Relaxed surfaces of Zn2TaN3 (Pmc21)

Miller indices refer to the conventional cell with roughly a = 9.8 Å, b = 5.7 Å, c = 5.4 Å. A slab's termination, or an adsorbate's site, needn't be the most stable one. Unless it was free, the lattice is the bulk crystal's, which may come from another functional.

A (010) slab (24 N, 8 Ta and 16 Zn atoms), relaxed in r2SCAN+rVV10:
48
Lattice="5.38 0 0 0 9.9318 0 0 0 24.5481" pbc="T T F"
N 0.705 0 7.599
N 0.662 3.177 7.603
N 0.662 6.755 7.603
Zn 2.605 0 7.828
Zn 2.506 3.502 7.82
Zn 2.506 6.43 7.82
Ta 0.041 1.671 8.427
Ta 0.041 8.261 8.427
N 3.418 1.664 8.547
N 3.442 4.966 8.459
Zn 5.367 4.966 8.524
N 3.418 8.268 8.547
N 0.744 1.643 10.31
Zn 2.646 4.966 10.323
N 0.744 8.289 10.31
Ta 2.71 1.688 10.413
N 0.702 4.966 10.377
Ta 2.71 8.244 10.413
Zn 0.043 0 11.286
N 3.336 0 11.316
N 3.34 3.184 11.309
Zn 5.353 3.499 11.346
Zn 5.353 6.433 11.346
N 3.34 6.748 11.309
N 0.646 0 13.232
N 0.65 3.184 13.239
Zn 2.663 3.499 13.202
Zn 2.663 6.433 13.202
N 0.65 6.748 13.239
Zn 2.733 0 13.262
Ta 0.02 1.688 14.136
Ta 0.02 8.244 14.136
N 3.434 1.643 14.238
N 3.392 4.966 14.171
Zn 5.336 4.966 14.225
N 3.434 8.289 14.238
N 0.728 1.664 16.001
Zn 2.677 4.966 16.024
N 0.728 8.268 16.001
Ta 2.731 1.671 16.121
N 0.752 4.966 16.089
Ta 2.731 8.261 16.121
Zn 5.295 0 16.72
Zn 5.196 3.502 16.728
Zn 5.196 6.43 16.728
N 3.395 0 16.949
N 3.352 3.177 16.945
N 3.352 6.755 16.945
